Relaxed structures from a DFT study of Zr on In's site at the coherent twin boundary on (111) in InP (F-43m); a rotation twin

They can include metastable forms, forms that only their symmetry keeps from distorting, and reference structures, such as a clean host or a free molecule. Many lattices were held, and may come from another functional. Learned potentials proposed many of the starting structures, and made any amorphous part.

A periodic cell with the fault and a point defect at one site (119 In, 120 P and 1 Zr atoms, charge +1), relaxed in r2SCAN:
240
Lattice="12.6145 -7.283 0 0 14.566 0 0 0 34.3467" pbc="T T T"
P 6.31 -3.642 2.561
P 10.512 -3.641 2.569
P 4.209 -0.002 2.563
P 8.412 -0.001 2.561
P 2.102 3.649 2.563
P 6.305 3.642 2.569
P 10.507 3.641 2.561
P -0.001 7.289 2.561
P 4.203 7.289 2.561
P 8.405 7.282 2.561
P 12.608 7.281 2.563
P 2.101 10.927 2.569
In 2.101 -1.209 3.395
In 6.315 -1.218 3.413
In 10.516 -1.21 3.416
In 0.002 2.427 3.394
In 4.201 2.427 3.395
In 8.409 2.423 3.416
In 12.609 2.432 3.416
In 2.101 6.081 3.413
In 6.301 6.073 3.416
In 10.502 6.065 3.413
In 4.209 9.715 3.416
In 8.409 9.706 3.416
P 8.412 -4.854 5.994
P 2.103 -1.177 6.013
P 6.313 -1.215 5.991
P 10.513 -1.214 5.994
P 0.03 2.412 6.012
P 4.175 2.412 6.013
P 8.407 2.429 5.994
P 2.102 6.077 5.991
P 6.306 6.069 5.994
P 10.506 6.067 5.991
P 0.001 9.714 5.994
P 4.203 9.714 5.994
In 4.229 -2.437 6.874
In 8.415 -2.429 6.869
Zr 2.102 1.216 6.871
In 6.329 1.2 6.874
In 10.512 1.216 6.868
In 12.59 4.847 6.874
In 0.003 4.884 6.874
In 4.201 4.884 6.874
In 8.404 4.854 6.869
In 2.102 8.505 6.869
In 6.307 8.498 6.868
In 10.49 8.482 6.874
P 4.209 -2.429 9.447
P 8.41 -2.427 9.445
P 2.103 1.215 9.402
P 6.312 1.212 9.447
P 10.512 1.215 9.444
P 0 4.861 9.447
P 4.205 4.862 9.447
P 8.409 4.856 9.445
P 12.61 4.854 9.447
P 2.102 8.498 9.445
P 6.307 8.498 9.444
P 10.507 8.495 9.447
In 8.404 -4.851 10.312
In 12.589 -4.84 10.312
In 6.311 -1.215 10.315
In 10.506 -1.21 10.311
In 4.23 2.443 10.313
In 8.416 2.431 10.311
In 2.102 6.075 10.315
In 6.313 6.074 10.311
In 10.507 6.067 10.315
In 0 9.705 10.311
In 4.205 9.705 10.311
In 2.102 13.324 10.313
P 8.411 -4.857 12.878
P 2.103 -1.209 12.876
P 6.311 -1.215 12.88
P 10.514 -1.213 12.878
P 0.005 2.426 12.875
P 4.201 2.425 12.876
P 8.41 2.426 12.878
P 2.103 6.073 12.88
P 6.306 6.07 12.878
P 10.51 6.068 12.881
P -0.001 9.712 12.878
P 4.207 9.712 12.878
In 6.309 -3.643 13.743
In 10.511 -3.641 13.739
In 4.21 -0.003 13.742
In 8.413 0 13.744
In 2.103 3.647 13.742
In 6.309 3.642 13.738
In 10.511 3.64 13.745
In 0 7.285 13.744
In 4.206 7.285 13.744
In 8.408 7.283 13.744
In 12.611 7.281 13.741
In 2.103 10.923 13.739
P 6.309 -3.642 16.312
P 10.516 -3.644 16.308
P 0.002 0 16.309
P 4.206 -0.001 16.31
P 8.412 -0.001 16.312
P 2.104 3.64 16.31
P 6.306 3.639 16.307
P 10.513 3.64 16.312
P 0.002 7.283 16.312
P 4.206 7.283 16.312
P 8.41 7.282 16.312
P 2.104 10.926 16.308
In 10.513 -6.071 17.172
In 4.207 -2.429 17.172
In 8.413 -2.43 17.171
In 2.103 1.213 17.172
In 6.309 1.213 17.172
In 10.513 1.213 17.174
In 0.001 4.855 17.172
In 4.206 4.855 17.172
In 8.409 4.853 17.172
In 2.104 8.498 17.172
In 6.308 8.496 17.174
In 0.001 12.138 17.172
P 10.514 -6.071 19.743
P 4.206 -2.429 19.743
P 8.412 -2.43 19.742
P 2.104 1.212 19.743
P 6.308 1.212 19.743
P 10.514 1.212 19.744
P 0.002 4.854 19.743
P 4.206 4.854 19.743
P 8.41 4.853 19.742
P 2.104 8.497 19.743
P 6.309 8.495 19.744
P 0.002 12.137 19.743
In 8.411 -4.857 20.602
In 2.104 -1.215 20.602
In 6.309 -1.216 20.601
In 10.514 -1.216 20.602
In 0.001 2.426 20.602
In 4.206 2.426 20.602
In 8.411 2.426 20.602
In 2.104 6.068 20.601
In 6.308 6.068 20.602
In 10.513 6.067 20.601
In 0.001 9.71 20.602
In 4.206 9.709 20.602
P 8.411 -4.857 23.174
P 2.104 -1.215 23.174
P 6.308 -1.215 23.173
P 10.513 -1.215 23.174
P 0.001 2.426 23.174
P 4.206 2.426 23.174
P 8.411 2.426 23.174
P 2.104 6.068 23.173
P 6.308 6.068 23.174
P 10.513 6.068 23.173
P 0.001 9.709 23.174
P 4.206 9.709 23.174
In 6.308 -3.643 24.035
In 10.513 -3.643 24.034
In 0.001 -0.002 24.035
In 4.206 -0.002 24.035
In 8.41 -0.002 24.034
In 2.103 3.64 24.035
In 6.308 3.64 24.035
In 10.513 3.64 24.034
In 0.001 7.281 24.035
In 4.205 7.281 24.034
In 8.411 7.281 24.034
In 2.103 10.923 24.034
P 6.308 -3.642 26.617
P 10.513 -3.643 26.616
P 0 -0.001 26.617
P 4.206 -0.001 26.617
P 8.41 -0.001 26.616
P 2.103 3.641 26.617
P 6.307 3.64 26.617
P 10.512 3.641 26.616
P 0.001 7.282 26.617
P 4.205 7.282 26.616
P 8.41 7.282 26.616
P 2.103 10.924 26.616
In 8.41 -4.856 27.468
In 2.103 -1.215 27.469
In 6.308 -1.215 27.47
In 10.513 -1.215 27.468
In 0.001 2.427 27.469
In 4.205 2.427 27.469
In 8.41 2.427 27.468
In 2.103 6.069 27.47
In 6.308 6.068 27.468
In 10.512 6.068 27.47
In 0.001 9.71 27.468
In 4.205 9.71 27.468
P 8.41 -4.856 30.046
P 2.102 -1.214 30.047
P 6.308 -1.215 30.048
P 10.512 -1.214 30.046
P 0 2.427 30.047
P 4.204 2.427 30.047
P 8.409 2.427 30.046
P 2.102 6.07 30.048
P 6.306 6.069 30.046
P 10.51 6.068 30.048
P 0 9.711 30.046
P 4.204 9.711 30.046
In 10.512 -6.069 30.897
In 4.205 -2.428 30.897
In 8.411 -2.429 30.898
In 2.102 1.214 30.897
In 6.307 1.214 30.897
In 10.512 1.214 30.895
In 0 4.855 30.897
In 4.204 4.855 30.897
In 8.408 4.854 30.898
In 2.102 8.499 30.898
In 6.307 8.497 30.895
In 0 12.138 30.897
P 4.205 -2.427 33.478
P 8.412 -2.429 33.48
P 2.102 1.215 33.479
P 6.307 1.213 33.479
P 10.511 1.214 33.475
P -0.001 4.857 33.479
P 4.204 4.857 33.479
P 8.405 4.854 33.479
P 12.612 4.855 33.478
P 2.102 8.501 33.48
P 6.306 8.497 33.475
P 10.51 8.496 33.478
In 12.613 -7.283 34.323
In 6.309 -3.642 34.326
In 10.515 -3.643 34.329
In 4.205 0 34.323
In 8.411 -0.001 34.327
In 2.102 3.643 34.323
In 6.303 3.64 34.329
In 10.509 3.641 34.327
In -0.001 7.287 34.327
In 4.204 7.286 34.327
In 8.406 7.282 34.327
In 2.102 10.929 34.329

A periodic cell with the fault and a point defect at one site (119 In, 120 P and 1 Zr atoms, charge +1), relaxed in r2SCAN:
240
Lattice="12.6145 -7.283 0 0 14.566 0 0 0 34.3467" pbc="T T T"
P 6.308 -3.639 2.566
P 10.513 -3.642 2.567
P -0.001 0 2.565
P 4.205 0.001 2.567
P 8.411 0 2.565
P 2.102 3.642 2.567
P 6.307 3.642 2.566
P 10.511 3.641 2.567
P 0.002 7.283 2.566
P 4.205 7.285 2.566
P 8.408 7.284 2.567
P 2.102 10.927 2.567
In 8.41 -4.854 3.416
In 2.101 -1.211 3.415
In 6.308 -1.211 3.415
In 10.514 -1.214 3.414
In 0.001 2.426 3.415
In 4.205 2.429 3.411
In 8.409 2.427 3.415
In 2.104 6.07 3.415
In 6.305 6.07 3.415
In 10.511 6.069 3.414
In 0 9.711 3.416
In 4.205 9.713 3.414
P 8.41 -4.855 5.996
P 12.611 -4.853 6.001
P 6.308 -1.217 6.001
P 10.512 -1.213 5.994
P 4.205 2.428 6
P 8.413 2.43 6.001
P 2.1 6.072 6.001
P 6.31 6.072 6.001
P 10.512 6.07 5.994
P 0 9.711 5.996
P 4.205 9.711 5.994
P 2.102 13.349 6.001
In 2.096 1.21 6.835
In 6.314 1.211 6.834
In 4.205 4.863 6.835
In 8.414 -2.429 6.853
In 12.611 -2.425 6.853
In 10.515 1.212 6.853
In 8.413 4.858 6.853
In 12.611 4.854 6.853
In 2.103 8.502 6.853
In 6.307 8.502 6.853
In 10.509 8.495 6.853
In 4.205 12.135 6.853
P 8.412 -2.427 9.438
P 12.61 -2.425 9.438
P 10.513 1.212 9.438
P 8.414 4.858 9.438
P 12.612 4.856 9.438
P 2.104 8.499 9.438
P 6.306 8.499 9.438
P 10.512 8.495 9.438
P 4.205 12.134 9.438
P 2.118 1.223 9.455
P 6.292 1.222 9.455
P 4.204 4.838 9.455
In 8.41 -4.855 10.306
In 12.588 -4.84 10.315
In 6.308 -1.246 10.314
In 10.508 -1.212 10.309
Zr 4.205 2.428 10.259
In 8.437 2.443 10.314
In 2.075 6.086 10.314
In 6.334 6.085 10.314
In 10.516 6.072 10.31
In 0 9.711 10.306
In 4.205 9.706 10.309
In 2.102 13.321 10.314
P 4.205 2.427 12.802
P 8.41 -4.856 12.876
P 12.612 -4.861 12.88
P 6.314 -1.215 12.879
P 10.516 -1.216 12.878
P 8.414 2.421 12.879
P 2.106 6.075 12.879
P 6.304 6.075 12.879
P 10.509 6.067 12.878
P 0 9.71 12.876
P 4.205 9.715 12.878
P 2.096 13.352 12.879
In 10.508 -3.641 13.745
In 4.205 -0.021 13.735
In 8.418 -0.006 13.748
In 12.612 0.003 13.746
In 10.517 3.642 13.745
In 2.085 3.652 13.735
In 6.325 3.651 13.734
In 4.205 7.292 13.748
In 8.413 7.286 13.745
In 12.606 7.278 13.748
In 2.101 10.92 13.745
In 6.309 10.919 13.746
P 6.309 -3.64 16.312
P 10.514 -3.645 16.312
P 4.206 0.007 16.3
P 8.413 -0.002 16.314
P 2.11 3.637 16.3
P 6.301 3.636 16.299
P 10.511 3.638 16.312
P 0.003 7.282 16.312
P 4.205 7.285 16.314
P 8.408 7.282 16.312
P 12.612 7.281 16.314
P 2.101 10.926 16.312
In 4.205 -2.426 17.168
In 8.412 -2.43 17.178
In 2.1 1.211 17.172
In 6.311 1.211 17.172
In 10.515 1.212 17.178
In 0.002 4.853 17.168
In 4.205 4.858 17.172
In 8.408 4.853 17.168
In 12.612 4.853 17.177
In 2.103 8.499 17.177
In 6.308 8.499 17.178
In 10.51 8.494 17.177
P 4.205 -2.424 19.738
P 8.411 -2.429 19.746
P 2.104 1.213 19.74
P 6.307 1.213 19.74
P 10.513 1.212 19.746
P 0.004 4.852 19.738
P 4.205 4.853 19.74
P 8.406 4.852 19.738
P 2.103 8.497 19.746
P 6.307 8.497 19.746
P 10.511 8.495 19.746
P -0.001 12.137 19.746
In 8.41 -4.857 20.607
In 2.102 -1.214 20.604
In 6.308 -1.214 20.604
In 10.516 -1.217 20.603
In 0 2.425 20.604
In 4.205 2.426 20.604
In 8.41 2.426 20.604
In 2.104 6.068 20.604
In 6.307 6.068 20.604
In 10.509 6.066 20.603
In 0 9.709 20.607
In 4.205 9.713 20.603
P 8.41 -4.856 23.177
P 2.103 -1.214 23.174
P 6.307 -1.214 23.174
P 10.514 -1.216 23.174
P 0.001 2.426 23.174
P 4.205 2.427 23.174
P 8.409 2.426 23.174
P 2.103 6.068 23.174
P 6.307 6.068 23.174
P 10.511 6.067 23.174
P 0 9.71 23.177
P 4.205 9.711 23.174
In 6.307 -3.642 24.039
In 10.513 -3.643 24.038
In 4.205 -0.001 24.038
In 8.41 -0.002 24.037
In 2.102 3.64 24.038
In 6.307 3.64 24.038
In 10.511 3.64 24.038
In 0 7.281 24.039
In 4.205 7.283 24.037
In 8.409 7.281 24.038
In 2.102 10.924 24.038
In -0.001 14.564 24.037
P 6.307 -3.641 26.618
P 10.512 -3.642 26.618
P -0.001 -0.001 26.617
P 4.205 0 26.618
P 8.41 -0.001 26.617
P 2.102 3.641 26.618
P 6.307 3.641 26.618
P 10.511 3.641 26.618
P 0 7.282 26.618
P 4.205 7.283 26.617
P 8.409 7.282 26.618
P 2.102 10.924 26.618
In 8.41 -4.856 27.473
In 2.102 -1.214 27.473
In 6.307 -1.214 27.473
In 10.512 -1.214 27.473
In 0 2.427 27.473
In 4.205 2.427 27.473
In 8.409 2.427 27.473
In 2.103 6.069 27.473
In 6.307 6.069 27.473
In 10.512 6.069 27.473
In 0 9.71 27.473
In 4.205 9.711 27.473
P 8.409 -4.855 30.048
P 2.102 -1.213 30.048
P 6.307 -1.213 30.048
P 10.512 -1.214 30.048
P -0.001 2.428 30.048
P 4.204 2.428 30.048
P 8.409 2.428 30.048
P 2.102 6.07 30.048
P 6.307 6.07 30.048
P 10.512 6.069 30.048
P 0 9.711 30.048
P 4.204 9.711 30.048
In 10.511 -6.069 30.902
In 4.204 -2.427 30.902
In 8.41 -2.427 30.902
In 2.102 1.214 30.902
In 6.307 1.214 30.902
In 10.512 1.214 30.902
In 0 4.856 30.901
In 4.204 4.856 30.902
In 8.409 4.856 30.901
In 2.102 8.498 30.902
In 6.307 8.497 30.902
In 0 12.138 30.902
P 10.511 -6.069 33.481
P 4.204 -2.426 33.48
P 8.41 -2.427 33.481
P 2.102 1.215 33.481
P 6.307 1.215 33.48
P 10.512 1.214 33.481
P 0 4.856 33.48
P 4.204 4.856 33.481
P 8.409 4.856 33.48
P 2.102 8.499 33.481
P 6.307 8.498 33.481
P -0.001 12.139 33.481
In 6.307 -3.639 34.332
In 10.513 -3.641 34.332
In 0 0.001 34.331
In 4.205 0.001 34.331
In 8.409 0.001 34.331
In 2.102 3.643 34.331
In 6.307 3.642 34.331
In 10.511 3.642 34.332
In 0.001 7.284 34.332
In 4.205 7.284 34.331
In 8.408 7.284 34.332
In 2.102 10.926 34.332

A periodic cell with the fault and a point defect at one site (119 In, 120 P and 1 Zr atoms, charge +1), relaxed in r2SCAN:
240
Lattice="12.6145 -7.283 0 0 14.566 0 0 0 34.3467" pbc="T T T"
P 6.306 -3.64 2.562
P 10.515 -3.643 2.562
P 4.205 0.032 2.578
P 8.415 -0.004 2.559
P 2.132 3.623 2.579
P 6.278 3.623 2.579
P 10.509 3.64 2.562
P 0.002 7.28 2.562
P 4.205 7.288 2.559
P 8.408 7.28 2.562
P 12.608 7.278 2.559
P 2.103 10.926 2.562
In 8.41 -4.856 3.432
In 12.594 -4.873 3.438
In 6.332 -1.225 3.438
In 10.518 -1.218 3.432
Zr 4.204 2.425 3.427
In 8.43 2.41 3.438
In 2.106 6.094 3.438
In 6.303 6.094 3.438
In 10.506 6.065 3.432
In 0 9.71 3.432
In 4.205 9.716 3.432
In 2.078 13.341 3.438
P 8.409 -4.854 6.001
P 12.611 -4.85 6.004
P 6.304 -1.218 6.004
P 10.509 -1.212 6.001
P 4.204 2.428 5.963
P 8.412 2.433 6.004
P 2.096 6.071 6.004
P 6.313 6.07 6.004
P 10.514 6.071 6.001
P -0.001 9.712 6.001
P 4.204 9.709 6.001
P 2.104 13.348 6.004
In 8.413 -2.429 6.873
In 12.607 -2.422 6.876
In 2.078 1.201 6.875
In 6.33 1.201 6.875
In 10.516 1.213 6.874
In 4.204 4.884 6.875
In 8.417 4.861 6.876
In 12.61 4.853 6.873
In 2.101 8.503 6.873
In 6.307 8.502 6.874
In 10.507 8.496 6.873
In 4.204 12.131 6.876
P 10.511 -6.067 9.447
P 4.204 -2.427 9.449
P 8.408 -2.425 9.447
P 12.612 -2.424 9.448
P 2.104 1.218 9.444
P 6.303 1.218 9.444
P 10.511 1.216 9.447
P 4.204 4.855 9.443
P 8.41 4.859 9.449
P 12.613 4.858 9.447
P 2.101 8.5 9.447
P 6.306 8.5 9.447
In 8.408 -4.853 10.31
In 12.611 -4.851 10.307
In 2.101 -1.214 10.307
In 6.306 -1.214 10.307
In 10.509 -1.211 10.311
In 4.203 2.43 10.31
In 8.411 2.432 10.307
In 12.613 2.43 10.31
In 2.099 6.073 10.307
In 6.308 6.073 10.307
In 10.512 6.073 10.311
In 4.203 9.711 10.311
P 8.409 -4.852 12.878
P 2.101 -1.209 12.876
P 6.307 -1.209 12.875
P 10.512 -1.211 12.879
P 0 2.43 12.875
P 4.204 2.431 12.877
P 8.408 2.429 12.876
P 2.103 6.072 12.875
P 6.305 6.072 12.876
P 10.51 6.072 12.879
P -0.001 9.714 12.878
P 4.204 9.714 12.879
In 12.613 -7.28 13.739
In 6.307 -3.638 13.738
In 10.512 -3.639 13.738
In 4.204 0.002 13.738
In 8.409 0.002 13.739
In 2.101 3.645 13.738
In 6.307 3.645 13.738
In 10.51 3.644 13.738
In 0 7.286 13.737
In 4.204 7.287 13.739
In 8.407 7.286 13.738
In 2.101 10.928 13.738
P 6.307 -3.638 16.309
P 10.512 -3.639 16.309
P 0 0.003 16.309
P 4.204 0.003 16.309
P 8.409 0.003 16.31
P 2.102 3.644 16.308
P 6.307 3.644 16.308
P 10.511 3.644 16.309
P 0 7.285 16.308
P 4.204 7.286 16.31
P 8.409 7.285 16.309
P 2.102 10.928 16.309
In 10.511 -6.067 17.168
In 4.204 -2.425 17.168
In 8.409 -2.425 17.168
In 2.102 1.216 17.168
In 6.307 1.216 17.168
In 10.512 1.216 17.168
In 0 4.858 17.168
In 4.204 4.858 17.168
In 8.409 4.858 17.168
In 2.102 8.5 17.168
In 6.307 8.5 17.168
In -0.001 12.141 17.168
P 10.512 -6.068 19.741
P 4.205 -2.426 19.742
P 8.41 -2.427 19.741
P 2.103 1.215 19.741
P 6.308 1.215 19.742
P 10.513 1.215 19.741
P 0.001 4.856 19.742
P 4.205 4.856 19.741
P 8.41 4.856 19.742
P 2.103 8.498 19.741
P 6.308 8.498 19.741
P 0 12.139 19.741
In 8.41 -4.854 20.598
In 2.103 -1.213 20.598
In 6.308 -1.213 20.598
In 10.512 -1.213 20.597
In 0 2.428 20.598
In 4.205 2.429 20.598
In 8.41 2.428 20.597
In 2.103 6.07 20.597
In 6.307 6.07 20.597
In 10.512 6.07 20.597
In 0 9.712 20.598
In 4.205 9.711 20.597
P 8.411 -4.856 23.173
P 2.103 -1.214 23.173
P 6.308 -1.214 23.173
P 10.513 -1.215 23.172
P 0.001 2.426 23.173
P 4.206 2.427 23.173
P 8.411 2.426 23.173
P 2.104 6.068 23.173
P 6.308 6.069 23.173
P 10.513 6.068 23.172
P 0.001 9.71 23.173
P 4.206 9.71 23.172
In 6.308 -3.642 24.03
In 10.513 -3.642 24.03
In 0 -0.001 24.032
In 4.206 -0.001 24.031
In 8.411 -0.001 24.032
In 2.103 3.641 24.03
In 6.308 3.641 24.03
In 10.513 3.641 24.03
In 0.001 7.282 24.03
In 4.206 7.283 24.032
In 8.41 7.282 24.03
In 2.103 10.924 24.03
P 6.309 -3.643 26.614
P 10.514 -3.644 26.615
P 4.206 -0.002 26.615
P 8.412 -0.003 26.617
P 2.104 3.639 26.615
P 6.309 3.639 26.615
P 10.513 3.639 26.614
P 0.002 7.281 26.614
P 4.206 7.282 26.617
P 8.411 7.28 26.614
P 2.104 10.923 26.615
P 0 14.563 26.617
In 8.411 -4.857 27.463
In 2.104 -1.216 27.464
In 6.309 -1.216 27.464
In 10.516 -1.217 27.466
In 0.002 2.425 27.465
In 4.207 2.426 27.464
In 8.412 2.425 27.464
In 2.104 6.067 27.464
In 6.309 6.067 27.464
In 10.512 6.066 27.466
In 0.002 9.708 27.463
In 4.207 9.711 27.466
P 6.31 -1.217 30.045
P 10.517 -1.219 30.047
P 0 2.424 30.045
P 4.206 2.424 30.045
P 8.413 2.424 30.045
P 2.104 6.068 30.045
P 6.308 6.068 30.045
P 10.51 6.064 30.047
P 0.001 9.708 30.042
P 4.206 9.712 30.047
P 8.411 9.708 30.042
P 2.102 13.348 30.045
In 4.207 -2.426 30.896
In 8.414 -2.432 30.894
In 2.103 1.21 30.889
In 6.31 1.21 30.889
In 10.516 1.21 30.893
In 0.005 4.85 30.896
In 4.207 4.854 30.889
In 8.407 4.85 30.896
In 2.104 8.497 30.893
In 6.309 8.497 30.893
In 10.511 8.492 30.894
In -0.001 12.134 30.894
P 4.206 -2.429 33.483
P 8.415 -2.433 33.475
P 2.097 1.207 33.476
P 6.314 1.207 33.476
P 10.517 1.208 33.475
P 0.002 4.852 33.483
P 4.206 4.86 33.476
P 8.409 4.852 33.483
P 12.61 4.85 33.475
P 2.104 8.499 33.475
P 6.307 8.499 33.475
P 10.508 8.491 33.475
In 10.514 -3.65 34.33
In 6.313 -3.64 34.33
In 4.206 0.001 34.306
In 8.42 -0.008 34.327
In 2.107 3.637 34.306
In 6.305 3.637 34.307
In 10.512 3.633 34.33
In 0.007 7.283 34.33
In 4.206 7.291 34.326
In 8.405 7.283 34.33
In 12.606 7.275 34.327
In 2.098 10.926 34.33

A periodic cell with the fault and a point defect at one site (119 In, 120 P and 1 Zr atoms, charge +1), relaxed in r2SCAN:
240
Lattice="12.6145 -7.283 0 0 14.566 0 0 0 34.3467" pbc="T T T"
P 6.308 -3.641 2.566
P 10.513 -3.641 2.566
P 0.001 0.001 2.566
P 4.206 0.001 2.566
P 8.41 0.001 2.569
P 2.103 3.642 2.566
P 6.308 3.642 2.566
P 10.513 3.642 2.566
P 0.001 7.284 2.566
P 4.206 7.284 2.569
P 8.41 7.284 2.566
P 2.103 10.925 2.566
In 8.41 -4.854 3.417
In 2.103 -1.213 3.416
In 6.307 -1.213 3.418
In 10.513 -1.213 3.418
In 0.001 2.429 3.416
In 4.206 2.429 3.417
In 8.41 2.429 3.418
In 2.102 6.07 3.418
In 6.309 6.069 3.418
In 10.513 6.07 3.416
In 0.001 9.711 3.417
In 4.206 9.712 3.418
P 8.41 -4.853 5.997
P 2.103 -1.212 5.997
P 6.306 -1.212 5.999
P 10.513 -1.214 5.999
P 0.001 2.429 5.997
P 4.206 2.43 5.997
P 8.411 2.43 5.999
P 2.102 6.069 5.998
P 6.31 6.071 5.999
P 10.513 6.071 5.997
P 0.001 9.711 5.997
P 4.205 9.713 5.999
In 10.512 -6.067 6.847
In 2.104 1.216 6.847
In 0.001 12.139 6.847
In 4.204 -2.425 6.853
In 8.409 -2.425 6.851
In 6.309 1.216 6.851
In 10.513 1.214 6.85
In 0.001 4.854 6.853
In 4.207 4.857 6.851
In 8.412 4.858 6.853
In 2.103 8.497 6.851
In 6.307 8.499 6.851
P 10.506 -6.064 9.44
P 4.205 -2.426 9.446
P 8.406 -2.424 9.438
P 2.109 1.219 9.44
P 6.311 1.218 9.438
P 10.513 1.211 9.438
P 0 4.856 9.446
P 4.21 4.859 9.438
P 8.41 4.857 9.446
P 2.102 8.493 9.438
P 6.304 8.501 9.438
P 0 12.133 9.44
In 8.401 -4.849 10.288
In 2.1 -1.211 10.268
In 6.307 -1.206 10.292
In 10.507 -1.216 10.291
In 0 2.425 10.268
In 4.214 2.434 10.288
In 8.415 2.426 10.292
In 2.108 6.067 10.292
In 6.308 6.077 10.292
In 10.515 6.072 10.268
In 0 9.702 10.288
In 4.199 9.709 10.291
P 8.404 -4.851 12.867
P 2.075 -1.197 12.886
P 6.305 -1.213 12.87
P 10.512 -1.215 12.87
P 0.001 2.398 12.887
P 4.211 2.432 12.867
P 8.411 2.43 12.87
P 2.101 6.068 12.87
P 6.309 6.071 12.87
P 10.539 6.085 12.887
P 0 9.705 12.867
P 4.204 9.713 12.87
In 6.301 -3.638 13.74
In 10.487 -3.63 13.746
Zr 0 0.001 13.728
In 4.227 0.018 13.746
In 8.409 0.001 13.739
In 6.313 3.646 13.74
In 10.515 3.615 13.746
In 2.128 3.653 13.746
In 0 7.277 13.74
In 4.205 7.284 13.74
In 8.388 7.3 13.746
In 2.099 10.898 13.745
P 6.31 -3.644 16.309
P 10.515 -3.637 16.312
P -0.001 -0.001 16.266
P 4.207 -0.006 16.312
P 8.409 -0.001 16.309
P 2.099 3.646 16.312
P 6.304 3.639 16.31
P 10.505 3.641 16.312
P -0.001 7.286 16.309
P 4.204 7.283 16.309
P 8.406 7.277 16.312
P 2.108 10.924 16.312
In 10.489 -6.056 17.178
In 4.212 -2.433 17.181
In 8.406 -2.425 17.177
In 2.124 1.226 17.178
In 6.311 1.215 17.177
In 10.51 1.209 17.178
In -0.001 4.864 17.18
In 4.207 4.858 17.178
In 8.401 4.85 17.181
In 2.103 8.492 17.177
In 6.302 8.497 17.178
In -0.001 12.112 17.178
P 8.411 -2.429 19.745
P 2.097 1.209 19.741
P 6.305 1.21 19.745
P 10.51 1.214 19.745
P -0.001 4.857 19.747
P 4.202 4.854 19.745
P 8.406 4.852 19.747
P 2.103 8.497 19.745
P 6.307 8.493 19.745
P 10.516 8.492 19.741
P -0.001 12.142 19.741
P 4.207 12.135 19.747
In 6.308 -1.216 20.61
In 10.511 -1.213 20.61
In -0.001 2.431 20.607
In 4.204 2.426 20.604
In 8.407 2.424 20.61
In 2.102 6.07 20.61
In 6.304 6.067 20.61
In 10.506 6.065 20.607
In -0.001 9.708 20.605
In 4.205 9.707 20.61
In 8.408 9.709 20.605
In 2.106 13.348 20.607
P 6.307 -1.216 23.177
P 10.511 -1.215 23.178
P -0.001 2.425 23.175
P 4.201 2.424 23.173
P 8.408 2.425 23.178
P 2.101 6.068 23.177
P 6.305 6.067 23.178
P 10.511 6.068 23.175
P -0.001 9.712 23.173
P 4.205 9.708 23.178
P 8.411 9.707 23.173
P 2.101 13.35 23.175
In 10.512 -3.643 24.041
In 4.204 -0.003 24.041
In 8.409 -0.002 24.044
In 2.101 3.64 24.042
In 6.304 3.638 24.041
In 10.51 3.64 24.042
In -0.001 7.283 24.041
In 4.204 7.281 24.044
In 8.408 7.28 24.042
In 12.613 7.281 24.041
In 2.102 10.923 24.041
In 6.308 10.921 24.041
P 10.512 -3.643 26.619
P 4.204 -0.002 26.618
P 8.409 -0.001 26.621
P 2.102 3.64 26.619
P 6.306 3.639 26.618
P 10.511 3.64 26.619
P -0.001 7.283 26.618
P 4.204 7.282 26.621
P 8.409 7.281 26.619
P 2.102 10.923 26.619
P 6.308 10.922 26.618
P -0.001 14.565 26.618
In 6.307 -1.216 27.476
In 10.512 -1.215 27.477
In 0 2.426 27.477
In 4.204 2.426 27.477
In 8.409 2.427 27.477
In 2.101 6.068 27.477
In 6.307 6.067 27.477
In 10.512 6.068 27.477
In 0 9.71 27.477
In 4.205 9.71 27.477
In 8.41 9.709 27.477
In 2.102 13.351 27.476
P 8.41 -4.856 30.05
P 2.102 -1.215 30.049
P 6.307 -1.215 30.049
P 10.512 -1.215 30.049
P 0 2.427 30.049
P 4.205 2.427 30.05
P 8.409 2.427 30.049
P 2.102 6.068 30.049
P 6.307 6.068 30.05
P 10.512 6.068 30.049
P 0 9.71 30.05
P 4.205 9.71 30.049
In 10.512 -6.07 30.905
In 4.205 -2.428 30.906
In 8.41 -2.428 30.906
In 2.102 1.213 30.905
In 6.307 1.213 30.906
In 10.512 1.213 30.906
In 0 4.854 30.906
In 4.205 4.855 30.905
In 8.41 4.855 30.906
In 2.103 8.496 30.906
In 6.307 8.496 30.906
In 0 12.138 30.905
P 10.512 -6.069 33.481
P 4.205 -2.427 33.481
P 8.41 -2.427 33.482
P 2.103 1.214 33.481
P 6.308 1.214 33.482
P 10.512 1.214 33.482
P 0 4.855 33.481
P 4.205 4.856 33.481
P 8.41 4.856 33.481
P 2.103 8.497 33.482
P 6.307 8.497 33.482
P 0 12.138 33.481
In 6.308 -3.641 34.334
In 10.513 -3.641 34.335
In 0 0 34.334
In 4.205 0 34.335
In 8.41 0 34.336
In 2.103 3.642 34.335
In 6.308 3.642 34.334
In 10.513 3.642 34.335
In 0 7.283 34.334
In 4.205 7.283 34.336
In 8.41 7.283 34.335
In 2.103 10.925 34.335
